Relaxed structures: amorphous Sn48Al23Si20Zn9 oxide

A learned potential made each cell by melting and quenching, and DFT then relaxed it at 0 K.

A cell of the glass, with its volume free (Al8O63Si7Sn17Zn3), relaxed in r2SCAN+rVV10:
98
Lattice="10.5773 0 0 0 10.5773 0 0 0 10.5773" pbc="T T T"
O 0.789 4.929 0.066
Sn 5.505 6.525 0.425
O 2.545 10.381 0.432
O 10.507 9.868 0.48
O 7.442 4.045 0.6
Sn 2.958 5.125 0.633
O 4.602 1.565 0.673
Al 5.783 2.953 0.841
O 7.534 10.251 0.829
O 4.898 4.515 0.929
Al 0.618 3.403 0.962
O 7.005 7.655 0.982
O 9.596 6.339 1.279
O 2.349 3.268 1.355
O 3.856 6.885 1.558
Si 6.953 9.061 1.758
O 5.303 9.6 1.84
O 9.728 3.306 1.932
Sn 1.157 9.979 2.034
Sn 8.402 4.914 2.126
O 6.52 2.511 2.365
O 1.19 1.375 2.456
O 1.967 5.495 2.488
O 6.644 5.684 2.65
O 1.638 8.205 2.673
O 3.105 0.073 3.163
Zn 0.307 6.792 3.18
Al 3.118 7.2 3.194
O 7.543 9.005 3.216
Si 4.548 9.939 3.308
O 10.024 10.431 3.335
Sn 10.026 1.906 3.368
O 9.402 5.336 3.791
Al 2.363 1.568 3.901
O 3.686 2.775 3.902
O 4.322 8.454 3.944
O 4.281 5.762 3.969
Sn 5.736 2.275 4.127
Si 5.887 5.483 4.082
O 5.515 0.32 4.16
O 0.956 3.063 4.191
Sn 2.583 4.552 4.171
Al 8.886 9.401 4.237
O 8.381 2.058 4.418
O 1.95 6.594 4.624
O 9.768 7.906 4.566
O 6.203 4.048 4.72
O 6.644 6.526 5.11
Sn 8.765 6.364 5.393
O 1.859 1.128 5.569
O 8.366 10.259 5.647
Si 8.266 1.26 5.877
Zn 4.536 8.701 5.902
O 2.444 8.962 5.981
O 2.289 4.309 6.074
Zn 0.982 2.81 6.179
O 6.763 1.77 6.321
Sn 1.4 7.331 6.444
O 10.45 6.018 6.542
O 9.521 1.793 6.739
O 4.622 10.483 6.743
O 8.181 4.979 6.789
O 8.029 7.536 6.991
Sn 2.661 0.087 7.105
O 3.892 2.491 7.104
O 5.27 4.712 7.166
Sn 6.48 6.204 7.258
O 5.05 7.592 7.362
Sn 3.432 4.424 7.695
O 2.619 6.409 7.721
Sn 5.43 1.499 7.835
O 0.422 3.627 7.841
Al 9.701 4.886 7.807
O 0.195 8.45 7.81
Al 9.168 7.878 8.243
O 1.043 0.503 8.34
Al 3.791 7.534 8.648
O 2.781 9.01 8.604
Sn 10.147 1.981 8.652
O 3.721 0.831 8.982
O 8.791 3.77 8.965
O 9.645 6.303 9.101
O 6.266 0.108 9.206
O 6.8 5.667 9.314
O 8.454 9.025 9.266
O 6.183 2.92 9.42
O 8.623 1.11 9.462
O 2.961 3.718 9.501
Si 7.325 4.102 9.549
Sn 1.041 9.313 9.523
O 3.995 6.05 9.66
Si 7.809 10.37 9.806
O 4.892 8.311 9.956
Sn 2.736 1.92 10.417
O 0.658 2.124 10.351
O 1.086 7.455 10.404
Sn 4.584 10.185 10.434
Si 10.531 6.332 10.507

A cell of the glass, with its volume free (Al8O63Si7Sn17Zn3), relaxed in r2SCAN+rVV10:
98
Lattice="10.7207 0 0 0 10.7207 0 0 0 10.7207" pbc="T T T"
O 3.096 8.096 -0.001
O 5.132 5.096 0.076
O 2.886 3.597 0.237
Al 4.753 8.698 0.171
Sn 10.182 9.876 0.251
O 6.989 0.221 0.358
O 9.187 5.287 0.594
Sn 1.055 2.413 0.82
O 5.22 2.416 0.889
O 1.364 9.878 0.918
O 10.531 7.847 1.018
O 2.454 5.798 1.122
O 7.803 7.767 1.156
Al 6.776 1.713 1.324
O 8.076 2.828 1.304
O 2.758 1.425 1.394
Sn 1.799 7.724 1.507
Sn 4.229 4.197 1.646
Si 9.067 4.006 1.719
O 5.363 8.792 1.78
O 10.6 3.54 1.931
O 9.129 10.298 2.008
Sn 7.221 9.508 2.128
Sn 9.25 6.742 2.166
O 3.041 8.953 2.633
O 6.509 0.634 2.731
O 0.552 1.204 2.662
Sn 2.148 10.708 2.711
O 5.797 4.362 2.757
O 8.634 5.007 2.957
O 2.939 4.019 3.269
O 1.143 6.965 3.279
Al 4.62 8.517 3.458
O 9.089 7.967 3.69
Sn 9.996 0.252 3.872
O 4.272 6.831 3.872
O 6.455 8.783 3.92
O 0.695 9.587 3.986
Zn 2.481 5.815 4.075
O 3.222 1.068 4.178
O 7.69 2.547 4.199
Al 7.018 0.991 4.358
Sn 6.287 3.813 4.543
Al 2.958 2.845 4.585
O 8.238 10.54 4.737
Sn 0.004 7.844 4.898
O 4.066 9.444 4.912
O 10.564 5.865 5.086
Si 4.102 0.228 5.362
O 5.676 0.789 5.43
O 4.495 3.188 5.389
O 6.191 5.485 5.529
Al 4.769 6.549 5.53
O 10.635 0.992 5.556
O 1.717 2.974 5.732
Sn 7.343 8.848 5.728
O 9.896 3.47 5.956
O 3.169 6.074 6.158
Si 0.327 2.367 6.267
Si 9.983 5.033 6.313
O 9.158 8.409 6.288
O 5.753 7.735 6.353
O 6.725 3.249 6.747
O 0.875 7.98 6.743
O 3.649 0.788 6.814
O 8.559 5.479 6.918
Al 6.944 4.966 7.092
Sn 5.094 2.197 7.152
O 6.729 9.737 7.477
O 0.327 5.299 7.576
Sn 2.054 6.71 7.717
O 0.335 2.133 7.884
Zn 9.991 8.365 8.028
Zn 5.146 8.525 7.974
O 3.201 8.441 8.135
O 5.818 5.51 8.293
O 8.739 1.02 8.362
O 5.68 1.238 8.834
O 4.393 3.288 8.765
Si 9.827 2.049 8.933
Sn 7.244 0.038 9.095
O 3.198 5.468 9.097
O 8.915 6.916 9.13
O 9.116 3.491 9.154
O 0.436 9.385 9.234
Si 4.745 4.828 9.262
O 2.319 1.057 9.444
Sn 10.007 5.26 9.406
Sn 2.393 9.75 9.518
O 1.107 6.423 9.672
O 6.037 8.179 9.773
O 8.585 9.343 9.793
Al 7.735 7.772 10.095
Sn 4.047 1.609 10.226
O 0.802 4.065 10.166
O 4.282 10.273 10.264
O 10.379 1.337 10.408
Si 2.077 5.131 10.365

A cell of the glass, with its volume free (Al8O64Si7Sn17Zn4), relaxed in r2SCAN+rVV10:
100
Lattice="10.6877 0 0 0 10.6877 0 0 0 10.6877" pbc="T T T"
O 8.419 5.061 0.212
O 5.652 5.762 0.329
O 8.395 1.891 0.487
O 1.907 9.11 0.469
O 9.862 9.276 0.673
O 4.685 9.394 0.921
O 3.913 1.33 1.001
Sn 4.788 7.34 1.261
O 10.291 3.685 1.44
Zn 6.938 4.662 1.37
O 3.494 4.044 1.515
O 1.326 5.668 1.551
O 0.53 1.392 1.728
Zn 9.966 5.562 1.742
Sn 0.837 10.129 1.716
Si 4.359 2.673 1.789
O 5.998 2.902 1.751
Sn 7.406 1.355 2.122
O 8.929 7.033 2.285
Al 9.088 8.791 2.261
O 6.32 7.816 2.444
Sn 4.161 10.679 2.513
O 8.781 10.674 2.597
O 6.143 0.023 2.885
O 3.618 6.883 2.905
O 2.355 10.026 3.014
Sn 10.506 2.76 3.189
Sn 2.348 5.192 3.17
O 4.094 2.002 3.322
O 7.019 5.196 3.258
O 10.579 9.15 3.267
O 8.422 2.622 3.36
Al 7.642 6.884 3.567
O 1.69 3.282 3.831
O 10.159 4.712 3.761
O 8.064 8.711 3.869
Al 6.246 9.05 3.915
O 4.479 9.334 4.046
O 1.331 6.631 4.208
Sn 2.678 8.288 4.258
O 3.772 4.476 4.444
O 10.525 1.209 4.524
Al 3.24 2.806 4.612
Sn 9.253 10.209 4.629
Sn 7.582 3.953 4.737
Zn 4.907 5.935 4.857
O 6.235 7.426 4.914
O 6.418 2.383 5.146
O 8.575 6.395 5.196
Sn 10.519 5.793 5.398
O 7.378 10.625 5.398
O 1.847 9.441 5.622
O 3.466 7.075 5.729
O 2.943 1.668 5.936
O 6.276 4.944 5.986
Sn 1.056 0.802 6.078
O 9.081 3.937 6.057
Si 6.78 1.225 6.205
O 10.216 10.104 6.416
Sn 7.078 6.644 6.636
O 0.147 7.386 6.732
O 1.023 5.032 6.915
O 4.602 9.116 6.873
O 5.547 0.998 7.217
O 0.38 2.321 7.16
Si 3.868 7.714 7.173
Al 0.905 8.968 7.176
O 7.923 1.721 7.33
Al 9.4 2.82 7.342
Sn 3.802 0.129 7.405
O 7.643 8.316 7.43
O 1.842 10.643 7.726
O 4.978 6.678 7.786
Zn 1.684 3.551 7.988
Al 0.399 6.249 8.071
O 2.523 8.019 8.073
O 7.122 5.61 8.521
O 9.547 5.637 8.477
O 0.298 8.81 8.945
O 3.366 4.515 8.956
Si 7.598 8.67 8.993
O 9.157 2.931 9.076
Sn 5.255 5.109 9.12
O 8.528 10.002 9.206
O 4.009 10.567 9.333
Sn 7.348 1.976 9.42
O 5.897 3.258 9.408
Si 8.399 5.902 9.546
O 1.133 6.4 9.634
O 6.094 8.896 9.55
Al 1.971 7.991 9.846
Si 10.05 9.834 9.808
O 0.053 0.585 9.879
O 1.238 3.428 9.886
O 8.27 7.501 9.898
Si 5.244 10.13 10.22
O 6.344 0.599 10.535
Sn 2.282 5.022 10.608
O 3.365 6.925 10.581
Sn 10.387 2.375 10.659

A cell of the glass, with its volume free (Al8O63Si7Sn17Zn3), relaxed in r2SCAN+rVV10:
98
Lattice="10.6306 0 0 0 10.6306 0 0 0 10.6306" pbc="T T T"
O 1.769 1.595 0.319
O 0.072 3.606 0.389
O 2.754 5.136 0.368
O 7.31 2.671 0.636
O 7.161 7.137 0.596
Zn 3.444 0.77 0.972
Si 7.754 1.141 1.019
O 4.685 2.441 1.091
O 9.358 0.653 1.222
Si 2.002 8.62 1.19
O 0.826 9.807 1.25
O 5.971 5.142 1.378
O 9.362 8.349 1.396
Al 6.063 3.432 1.672
O 3.266 9.596 1.681
Si 10.437 3.995 1.935
O 9.9 5.484 1.888
O 1.504 7.377 2.105
Sn 2.714 5.699 2.301
O 4.181 7.03 2.366
Sn 6.257 6.958 2.414
Al 9.571 6.992 2.507
O 7.41 1.15 2.629
O 9.341 3.052 2.691
Sn 9.991 9.864 2.708
O 1.235 3.943 2.772
O 5.938 8.857 2.888
Si 8.059 2.418 3.439
O 6.764 3.49 3.357
O 8.029 6.94 3.361
Sn 4.056 8.937 3.469
O 3.732 4.163 3.608
O 10.332 7.851 3.904
O 2.05 9.023 4.086
O 8.586 9.914 4.136
O 0.21 0.394 4.176
O 1.944 5.933 4.169
O 3.965 0.134 4.385
Al 2.033 4.08 4.425
O 5.819 6.006 4.5
Al 1.333 7.507 4.665
Sn 5.354 4.049 4.844
O 8.536 2.002 4.919
Sn 2.044 0.287 5.08
O 2.155 2.367 5.109
Sn 8.526 8.056 5.06
O 4.126 7.91 5.212
O 5.766 2.112 5.448
Al 9.403 0.33 5.524
Si 5.538 7.249 5.566
O 6.669 8.403 5.569
Zn 5.147 0.288 5.93
O 8.935 6.393 5.999
O 1.588 4.507 6.185
O 9.712 9.26 6.285
O 4.196 4.179 6.471
O 1.076 7.165 6.465
Sn 7.354 2.361 6.637
O 6.911 4.335 6.565
O 10.555 1.174 6.683
O 1.932 9.693 6.686
O 7.948 0.425 6.772
O 3.452 1.092 6.98
Sn 2.727 2.945 7.034
O 5.572 6.718 7.097
Si 1.209 5.714 7.265
O 9.062 3.223 7.373
Sn 8.622 5.269 7.52
O 5.395 9.871 7.609
Sn 0.349 8.868 7.743
Si 10.265 2.215 7.873
Zn 5.226 4.97 7.878
O 10.528 5.19 8.006
O 1.106 2.822 8.309
Al 5.416 8.021 8.322
Sn 3.299 10.185 8.277
O 6.509 1.722 8.391
O 2.396 5.729 8.377
O 3.637 8.238 8.376
Sn 7.326 10.457 8.625
O 7.07 8.488 8.853
O 3.481 3.165 8.981
O 10.31 7.508 9.002
O 1.338 10.163 9.041
O 7.905 5.95 9.231
O 9.666 1.671 9.259
O 9.235 9.813 9.373
O 5.927 4.187 9.467
Al 3.202 6.823 9.513
O 5.003 6.656 9.607
O 4.207 0.531 9.799
Sn 5.203 2.333 9.753
Sn 8.652 7.884 10.059
Sn 1.859 3.489 10.199
Al 6.397 5.726 10.306
Sn 0.13 0.439 10.36
O 2.297 7.971 10.424
O 6.98 0.179 10.628

A cell of the glass, with its volume free (Al8O63Si7Sn17Zn3), relaxed in r2SCAN+rVV10:
98
Lattice="10.7255 0 0 0 10.7255 0 0 0 10.7255" pbc="T T T"
O 9.05 6.564 0.233
O 2.999 3.828 0.784
Sn 7.036 6.263 0.788
O 2.998 8.078 0.793
O 5.022 5.941 0.949
O 0.065 1.103 1.027
Si 4.145 2.671 1.013
Al 3.933 9.539 1.013
O 8.135 2.663 1.114
O 1.335 6.15 1.083
O 5.624 3.26 1.345
Sn 10.27 5.33 1.37
Zn 0.594 9.875 1.464
O 2.557 10.469 1.741
Sn 3.313 6.364 1.887
O 5.451 9.503 1.928
Sn 7.83 9.455 1.987
Al 9.618 1.943 2.093
Si 6.985 3.293 2.178
O 7.444 7.521 2.264
O 3.844 1.869 2.413
O 7.41 4.9 2.392
O 9.836 8.848 2.376
O 8.568 0.511 2.495
O 10.268 3.67 2.462
Si 2.964 0.69 3.044
O 9.715 6.348 3.009
O 2.788 5.176 3.348
O 3.497 7.925 3.291
O 7.08 2.514 3.566
Si 10.364 7.885 3.64
O 1.709 1.325 3.839
Sn 5.208 9.003 3.857
Sn 7.856 6.336 4.041
O 0.794 9.315 3.993
O 7.061 9.764 3.951
O 9.844 1.959 4.073
O 1.02 7.018 4.081
O 5.885 7.044 4.069
O 3.692 10.43 4.14
Al 10.211 3.738 4.267
Sn 7.871 0.868 4.458
Si 1.881 5.646 4.601
O 9.209 7.797 4.85
Sn 0.364 0.409 4.919
O 8.801 4.568 4.936
O 0.88 4.463 5.005
Sn 2.459 8.503 4.981
O 4.577 4.698 5.439
O 9.308 10.478 5.38
O 2.689 6.568 5.736
O 4.434 8.546 5.754
O 6.518 0.978 5.948
Sn 5.037 6.579 5.863
O 7.195 6.203 6.021
O 1.451 9.769 6.369
Al 7.94 4.67 6.474
O 0.543 1.553 6.65
Zn 9.032 8.724 6.574
O 8.689 2.02 6.785
O 6.623 3.53 6.766
Si 7.103 1.975 7.063
Sn 4.659 4.053 7.286
O 4.319 2.045 7.399
O 2.527 4.032 7.522
Sn 2.259 2.058 7.556
Al 9.749 0.927 7.703
O 5.108 6.047 7.783
O 9.077 10.07 7.921
O 8.777 4.424 8.009
Si 1.74 9.896 8.011
O 3 0.2 8.128
O 9.291 7.526 8.183
O 6.203 10.036 8.258
O 2.095 8.434 8.454
O 6.799 1.928 8.717
O 0.639 0.113 8.819
Sn 4.921 0.665 8.907
Sn 9.601 5.848 9.092
O 0.869 5.791 9.172
O 9.537 1.783 9.295
O 4.539 4.126 9.308
O 1.57 2.524 9.43
Zn 9.376 9.054 9.535
Sn 2.461 4.391 9.617
Al 5.035 5.899 9.613
Al 6.27 9.057 9.716
Sn 8.157 3.191 9.785
O 3.257 6.225 9.799
O 6.203 7.31 9.917
Al 0.351 1.421 10.07
O 7.023 4.832 10.065
Sn 1.677 7.459 10.112
O 4.683 9.771 10.196
O 9.893 4.189 10.435
O 4.209 1.63 10.5
O 0.271 8.781 10.605
O 7.739 9.449 10.71

A cell of the glass, with its volume free (Al8O63Si7Sn17Zn3), relaxed in r2SCAN+rVV10:
98
Lattice="10.6007 0 0 0 10.6007 0 0 0 10.6007" pbc="T T T"
O 0.609 0.591 0.096
Sn 2.454 1.432 0.096
O 9.343 9.329 0.229
Si 1.332 4.422 0.266
O 8.377 6.839 0.266
O 2.566 5.584 0.444
O 4.395 2.451 0.465
O 8.049 0.758 0.601
O 3.397 10.306 0.615
Sn 8.078 2.739 0.893
O 6.52 8.828 1.024
Zn 0.666 9.423 1.027
Al 2.114 7.11 1.347
O 0.39 7.356 1.417
Al 7.974 9.785 1.503
O 0.77 4.089 1.759
O 8.233 4.797 1.902
Sn 9.349 6.501 1.947
O 3.803 7.679 2.043
O 2.431 1.853 2.128
O 6.441 3.093 2.26
O 5.875 5.81 2.339
O 5.173 0.367 2.406
Sn 4.527 2.25 2.488
O 9.184 2.497 2.514
Zn 6.495 7.676 2.521
Sn 3.681 9.679 2.57
O 8.477 8.226 2.706
Si 6.897 4.578 2.818
O 1.71 9.607 2.845
Sn 0.621 2.452 2.974
O 2.095 6.232 3.104
O 7.676 10.496 3.137
Sn 4.064 6.032 3.246
O 10.308 0.58 3.385
O 4.068 4.054 3.373
Al 8.668 1.211 3.67
O 9.82 6.434 3.915
Al 0.982 10.361 4.329
Zn 6.039 0.193 4.374
O 7.096 4.594 4.377
O 4.408 9.362 4.42
O 4.71 1.813 4.453
O 0.099 3.735 4.547
O 6.668 7.484 4.494
Sn 0.885 5.6 4.558
O 1.517 1.559 4.693
Sn 8.553 8.379 4.783
O 7.882 1.893 5.02
O 4.484 6.198 5.163
O 10.318 9.276 5.235
Sn 4.22 3.491 5.441
O 2.4 4.356 5.454
Al 7.342 3.389 5.649
O 2.083 9.839 5.658
O 7.351 9.778 5.726
Si 5.723 7.066 5.786
O 1.41 6.904 6.051
Al 3.784 9.383 6.13
Sn 1.159 2.854 6.193
O 8.924 7.118 6.318
O 5.812 3.476 6.484
O 8.474 4.285 6.722
O 5.196 8.321 6.663
O 6.556 6.152 6.827
O 4.7 0.214 6.865
O 3.108 2.393 6.906
Sn 0.837 8.871 6.95
Si 8.13 5.891 7.017
O 0.539 4.771 7.193
Si 1.377 6.125 7.543
O 10.544 2.273 7.621
Sn 6.666 9.902 7.599
O 2.796 8.771 7.671
Si 3.966 1.334 7.811
O 2.769 5.909 8.216
O 7.884 0.667 8.324
O 0.446 7.259 8.292
O 10.148 9.55 8.348
Sn 9.77 3.97 8.523
O 8.731 5.827 8.534
O 5.108 2.034 8.667
O 7.477 8.307 8.75
O 2.905 0.609 8.838
O 5.407 9.681 9.209
Sn 9.342 7.734 9.39
O 4.733 4.547 9.475
Sn 3.467 9.139 9.518
Sn 9.428 0.523 9.579
Al 3.738 5.877 9.628
Si 5.308 3.133 9.835
O 4.653 7.356 9.904
O 9.431 2.63 9.973
O 1.937 3.2 10.014
O 0.164 5.069 9.957
Al 6.193 8.249 10.005
O 6.861 3.355 10.127
O 2.032 8.25 10.548
